Relaxed surfaces of BaNb2O6 (Pmma)

Miller indices refer to the conventional cell with roughly a = 10.7 Å, b = 4.0 Å, c = 6.2 Å. A slab's termination, or an adsorbate's site, needn't be the most stable one. Unless it was free, the lattice is the bulk crystal's, which may come from another functional.

A (100) slab (4 Ba, 8 Nb and 24 O atoms), relaxed in r2SCAN with the first 16 atoms held:
36
Lattice="6.1431 0 0 0 7.8071 0 0 0 26.3054" pbc="T T F"
Nb 4.393 1.952 11.337
Nb 4.393 5.855 11.337
O 4.434 0 11.411
O 4.434 3.904 11.411
O 2.443 1.952 11.648
O 2.443 5.855 11.648
Ba 1.13 0 13.153
O 5.163 1.952 13.153
Ba 1.13 3.904 13.153
O 5.163 5.855 13.153
O 2.443 1.952 14.657
O 2.443 5.855 14.657
O 4.434 0 14.894
O 4.434 3.904 14.894
Nb 4.393 1.952 14.968
Nb 4.393 5.855 14.968
O 1.267 1.289 8.102
O 1.241 6.464 8.068
Ba 5.167 7.805 8.349
O 1.497 3.897 9.192
O 3.669 1.848 9.435
O 3.656 5.969 9.43
Nb 1.748 2.096 9.592
Nb 1.74 5.703 9.575
O 0.064 1.725 10.521
O 0.061 6.086 10.509
O 0.061 2.183 15.796
O 0.064 5.629 15.784
Nb 1.74 1.799 16.73
Nb 1.748 6 16.713
O 3.656 2.066 16.875
O 3.669 5.752 16.87
O 1.497 7.8 17.113
Ba 5.167 3.901 17.956
O 1.241 2.56 18.238
O 1.267 5.193 18.204

A (100) slab (2 Ba, 4 Nb and 12 O atoms), relaxed in r2SCAN with the first 7 atoms held:
18
Lattice="3.9035 0 0 0 6.1431 0 0 0 24.8009" pbc="T T F"
O 1.952 3.7 10.144
O 1.952 0.98 11.648
Ba 0 5.013 11.648
O 1.952 3.7 13.153
O 0 1.71 13.39
Nb 1.952 1.75 13.464
O 1.952 0 14.275
O 1.952 2.393 7.943
O 0 4.442 7.898
Nb 1.952 4.217 8.319
O 1.952 6.021 9.101
Nb 1.952 1.598 9.765
O 0 1.727 9.96
O 0 4.466 15.092
Nb 1.952 4.348 15.216
O 1.952 2.411 15.481
Ba 0 0.774 16.282
O 1.952 5.226 16.85

A (001) slab (8 Ba, 16 Nb and 48 O atoms), relaxed in r2SCAN with the first 28 atoms held:
72
Lattice="7.8071 0 0 0 10.5054 0 0 0 28.0863" pbc="T T F"
O 0 6.137 12.334
Nb 1.952 6.063 12.293
O 3.904 6.137 12.334
Nb 5.855 6.063 12.293
O 0 9.621 12.334
O 3.904 9.621 12.334
Nb 1.952 9.695 12.293
Nb 5.855 9.695 12.293
Ba 0 2.626 12.913
Ba 3.904 2.626 12.913
O 1.952 7.879 13.063
O 5.855 7.879 13.063
O 1.952 0 14.043
O 5.855 0 14.043
O 1.952 5.253 14.043
O 5.855 5.253 14.043
O 1.952 2.626 15.024
O 5.855 2.626 15.024
Ba 0 7.879 15.173
Ba 3.904 7.879 15.173
Nb 1.952 0.811 15.793
Nb 5.855 0.811 15.793
O 0 0.885 15.753
O 3.904 0.885 15.753
O 0 4.368 15.753
Nb 1.952 4.442 15.793
O 3.904 4.368 15.753
Nb 5.855 4.442 15.793
O 1.952 5.81 7.923
O 5.855 9.948 7.923
O 5.855 2.505 9.085
O 1.952 2.748 9.085
O 0.134 0.54 9.288
O 3.77 0.54 9.288
Nb 5.855 0.503 9.34
Nb 1.952 4.75 9.34
O 4.037 4.713 9.288
O 7.673 4.713 9.288
Ba 0 7.879 9.301
Ba 3.904 7.879 9.301
Nb 1.952 0.995 9.716
Nb 5.855 4.258 9.716
O 5.855 6.351 10.365
O 1.952 6.54 10.367
O 5.855 9.218 10.367
O 1.952 9.407 10.365
O 5.855 1.001 11.498
O 1.952 4.252 11.498
O 1.952 1.239 11.585
O 5.855 4.013 11.585
O 1.952 6.492 16.501
O 5.855 9.266 16.501
O 5.855 6.253 16.588
O 1.952 9.505 16.588
O 5.855 1.098 17.722
O 1.952 1.288 17.719
O 5.855 3.965 17.719
O 1.952 4.154 17.722
Nb 1.952 6.247 18.37
Nb 5.855 9.511 18.37
Nb 5.855 5.756 18.746
Nb 1.952 10.002 18.746
Ba 0 2.626 18.785
Ba 3.904 2.626 18.785
O 0.134 5.793 18.798
O 3.77 5.793 18.798
O 4.037 9.965 18.798
O 7.673 9.965 18.798
O 5.855 7.757 19.001
O 1.952 8.001 19.001
O 1.952 0.557 20.164
O 5.855 4.695 20.164

A (100) slab (8 Ba, 16 Nb and 48 O atoms), relaxed in r2SCAN with the first 40 atoms held:
72
Lattice="6.1431 0 0 0 7.8071 0 0 0 36.8108" pbc="T T F"
Ba 1.13 0 13.153
O 5.163 1.952 13.153
Ba 1.13 3.904 13.153
O 5.163 5.855 13.153
O 2.443 1.952 14.657
O 2.443 5.855 14.657
O 4.434 0 14.894
O 4.434 3.904 14.894
Nb 4.393 1.952 14.968
Nb 4.393 5.855 14.968
O 0 1.952 15.779
O 0 5.855 15.779
Nb 1.75 1.952 16.59
Nb 1.75 5.855 16.59
O 1.71 0 16.664
O 1.71 3.904 16.664
O 3.7 1.952 16.901
O 3.7 5.855 16.901
Ba 5.013 0 18.405
O 0.98 1.952 18.405
Ba 5.013 3.904 18.405
O 0.98 5.855 18.405
O 3.7 1.952 19.91
O 3.7 5.855 19.91
O 1.71 0 20.147
O 1.71 3.904 20.147
Nb 1.75 1.952 20.221
Nb 1.75 5.855 20.221
O 0 1.952 21.032
O 0 5.855 21.032
Nb 4.393 1.952 21.842
Nb 4.393 5.855 21.842
O 4.434 0 21.916
O 4.434 3.904 21.916
O 2.443 1.952 22.154
O 2.443 5.855 22.154
Ba 1.13 0 23.658
O 5.163 1.952 23.658
Ba 1.13 3.904 23.658
O 5.163 5.855 23.658
O 0.981 5.959 7.633
Ba 5.178 7.704 8.424
O 1.719 0.459 8.806
O 1.507 3.667 9.177
Nb 1.615 5.601 9.229
O 3.918 2.019 9.423
O 3.545 5.896 9.376
Nb 2.006 1.948 9.79
O 0.159 6.144 10.294
O 0.273 1.609 10.737
Nb 4.657 2.117 11.278
O 4.89 3.955 11.267
Nb 4.294 5.932 11.312
O 4.376 7.787 11.277
O 2.652 2.044 11.654
O 2.546 5.66 11.795
O 2.546 1.756 25.016
O 2.652 5.947 25.156
O 4.89 0.051 25.544
Nb 4.294 2.029 25.499
O 4.376 3.883 25.534
Nb 4.657 6.021 25.533
O 0.273 5.513 26.074
O 0.159 2.24 26.517
Nb 2.006 5.851 27.021
O 3.545 1.993 27.435
O 3.918 5.922 27.388
Nb 1.615 1.698 27.582
O 1.507 7.571 27.634
O 1.719 4.362 28.005
Ba 5.178 3.8 28.386
O 0.981 2.056 29.178

A (001) slab (12 Ba, 24 Nb and 72 O atoms), relaxed in r2SCAN with the first 44 atoms held:
108
Lattice="7.8071 0 0 0 10.5054 0 0 0 34.2294" pbc="T T F"
O 1.952 7.879 13.063
O 5.855 7.879 13.063
O 1.952 0 14.043
O 5.855 0 14.043
O 1.952 5.253 14.043
O 5.855 5.253 14.043
O 1.952 2.626 15.024
O 5.855 2.626 15.024
Ba 0 7.879 15.173
Ba 3.904 7.879 15.173
Nb 1.952 0.811 15.793
Nb 5.855 0.811 15.793
O 0 0.885 15.753
O 3.904 0.885 15.753
O 0 4.368 15.753
Nb 1.952 4.442 15.793
O 3.904 4.368 15.753
Nb 5.855 4.442 15.793
O 1.952 6.375 16.487
O 5.855 6.375 16.487
O 1.952 9.384 16.487
O 5.855 9.384 16.487
O 1.952 1.122 17.743
O 5.855 1.122 17.743
O 1.952 4.131 17.743
O 5.855 4.131 17.743
Nb 1.952 6.063 18.436
Nb 5.855 6.063 18.436
Nb 1.952 9.695 18.436
Nb 5.855 9.695 18.436
O 0 6.137 18.477
O 3.904 6.137 18.477
O 0 9.621 18.477
O 3.904 9.621 18.477
Ba 0 2.626 19.056
Ba 3.904 2.626 19.056
O 1.952 7.879 19.206
O 5.855 7.879 19.206
O 1.952 0 20.186
O 5.855 0 20.186
O 1.952 5.253 20.186
O 5.855 5.253 20.186
O 1.952 2.626 21.167
O 5.855 2.626 21.167
O 1.952 5.562 7.64
O 5.855 10.196 7.64
O 5.855 2.538 9.048
O 1.952 2.715 9.048
Nb 5.855 0.551 9.146
Nb 1.952 4.702 9.146
O 0.138 0.509 9.247
O 3.765 0.509 9.247
O 4.042 4.744 9.247
O 7.669 4.744 9.247
Ba 0 7.879 9.39
Ba 3.904 7.879 9.39
Nb 1.952 0.959 9.721
Nb 5.855 4.293 9.721
O 1.952 6.389 10.253
O 5.855 9.369 10.253
O 5.855 6.418 10.367
O 1.952 9.34 10.367
O 1.952 1.218 11.557
O 5.855 1.169 11.575
O 5.855 4.034 11.557
O 1.952 4.083 11.575
Nb 1.952 5.822 12.203
Nb 5.855 9.936 12.203
O 0.017 6.108 12.26
O 3.887 6.108 12.26
Nb 5.855 6.186 12.308
Nb 1.952 9.573 12.308
O 3.921 9.65 12.26
O 7.79 9.65 12.26
Ba 0 2.626 12.975
Ba 3.904 2.626 12.975
Ba 0 7.879 21.255
Ba 3.904 7.879 21.255
Nb 5.855 0.933 21.922
Nb 1.952 4.32 21.922
Nb 1.952 0.57 22.027
O 0.017 0.856 21.97
O 3.887 0.856 21.97
O 3.921 4.397 21.97
O 7.79 4.397 21.97
Nb 5.855 4.683 22.027
O 5.855 6.422 22.655
O 1.952 6.471 22.672
O 1.952 9.336 22.655
O 5.855 9.287 22.672
O 5.855 1.165 23.863
O 1.952 4.087 23.863
O 1.952 1.136 23.976
O 5.855 4.116 23.976
Nb 1.952 6.212 24.508
Nb 5.855 9.546 24.508
Ba 0 2.626 24.839
Ba 3.904 2.626 24.839
O 0.138 5.761 24.982
O 3.765 5.761 24.982
O 4.042 9.997 24.982
O 7.669 9.997 24.982
Nb 5.855 5.803 25.083
Nb 1.952 9.955 25.083
O 5.855 7.79 25.182
O 1.952 7.968 25.182
O 1.952 0.309 26.589
O 5.855 4.943 26.589

A (100) slab (4 Ba, 8 Nb and 24 O atoms), relaxed in r2SCAN with the first 22 atoms held:
36
Lattice="3.9035 0 0 0 6.1431 0 0 0 35.3063" pbc="T T F"
O 1.952 0.98 11.648
Ba 0 5.013 11.648
O 1.952 3.7 13.153
O 0 1.71 13.39
Nb 1.952 1.75 13.464
O 1.952 0 14.275
Nb 1.952 4.393 15.085
O 0 4.434 15.159
O 1.952 2.443 15.396
Ba 0 1.13 16.901
O 1.952 5.163 16.901
O 1.952 2.443 18.405
O 0 4.434 18.643
Nb 1.952 4.393 18.717
O 1.952 0 19.527
Nb 1.952 1.75 20.338
O 0 1.71 20.412
O 1.952 3.7 20.649
O 1.952 0.98 22.154
Ba 0 5.013 22.154
O 1.952 3.7 23.658
O 0 1.71 23.895
O 0 4.553 7.828
O 1.952 2.498 7.933
Nb 1.952 4.322 8.255
O 1.952 0.022 9.028
Nb 1.952 1.694 9.777
O 0 1.879 10.001
O 1.952 3.84 10.076
Nb 1.952 1.816 23.924
O 1.952 0.107 24.891
O 0 4.53 25.578
Nb 1.952 4.426 25.772
O 1.952 2.49 25.979
Ba 0 0.868 26.765
O 1.952 5.234 27.415
